Relaxed crystal structures

YBO2Se (Cmc21), relaxed in r2SCAN+rVV10:
{"group": "Cmc2_1", "cell": {"a": 5.619, "b": 16.338, "c": 4.172}, "sites": [["Y", "4a", 0, 0.1814, 0], ["B", "4a", 0, 0.0406, 0.411], ["O", "4a", 0, 0.0319, 0.0794], ["O", "4a", 0, 0.117, 0.5152], ["Se", "4a", 0, 0.3121, 0.5075]]}

ScBO2Se (Cmc21), relaxed in r2SCAN+rVV10:
{"group": "Cmc2_1", "cell": {"a": 5.28, "b": 15.608, "c": 4.041}, "sites": [["Sc", "4a", 0, 0.182, 0], ["B", "4a", 0, 0.043, 0.4152], ["O", "4a", 0, 0.0346, 0.0761], ["O", "4a", 0, 0.1229, 0.5229], ["Se", "4a", 0, 0.314, 0.5169]]}

Au2O(SeO3)2 (Pba2), relaxed in rev-vdW-DF2:
{"group": "Pba2", "cell": {"a": 7.001, "b": 11.525, "c": 4.022}, "sites": [["Au", "4c", 0.193, 0.0644, 0], ["Se", "4c", 0.1065, 0.327, 0.2654], ["O", "2a", 0, 0, 0.6906], ["O", "4c", 0.0329, 0.21, 0.0139], ["O", "4c", 0.1236, 0.6257, 0.3595], ["O", "4c", 0.16, 0.4169, 0.9272]]}

NaY(SeO3)2 (Pna21), relaxed in r2SCAN+rVV10:
{"group": "Pna2_1", "cell": {"a": 12.734, "b": 8.35, "c": 5.362}, "sites": [["Na", "4a", 0.1217, 0.0047, 0], ["Y", "4a", 0.0823, 0.6807, 0.4571], ["Se", "4a", 0.0848, 0.2622, 0.5122], ["Se", "4a", 0.2011, 0.4723, 0.9655], ["O", "4a", 0.0159, 0.1414, 0.7064], ["O", "4a", 0.0164, 0.4346, 0.5966], ["O", "4a", 0.0341, 0.2176, 0.2302], ["O", "4a", 0.1737, 0.9128, 0.4081], ["O", "4a", 0.1952, 0.64, 0.7862], ["O", "4a", 0.2138, 0.5465, 0.2614]]}

NaY(SeO3)2 (R3), relaxed in r2SCAN+rVV10:
{"group": "R3", "cell": {"a": 5.528, "c": 16.729}, "sites": [["Y", "3a", 0, 0, 0], ["Na", "3a", 0, 0, 0.5138], ["Se", "3a", 0, 0, 0.294], ["Se", "3a", 0, 0, 0.7815], ["O", "9b", 0.302, 0.0506, 0.2498], ["O", "9b", 0.7084, -0.027, 0.7375]]}
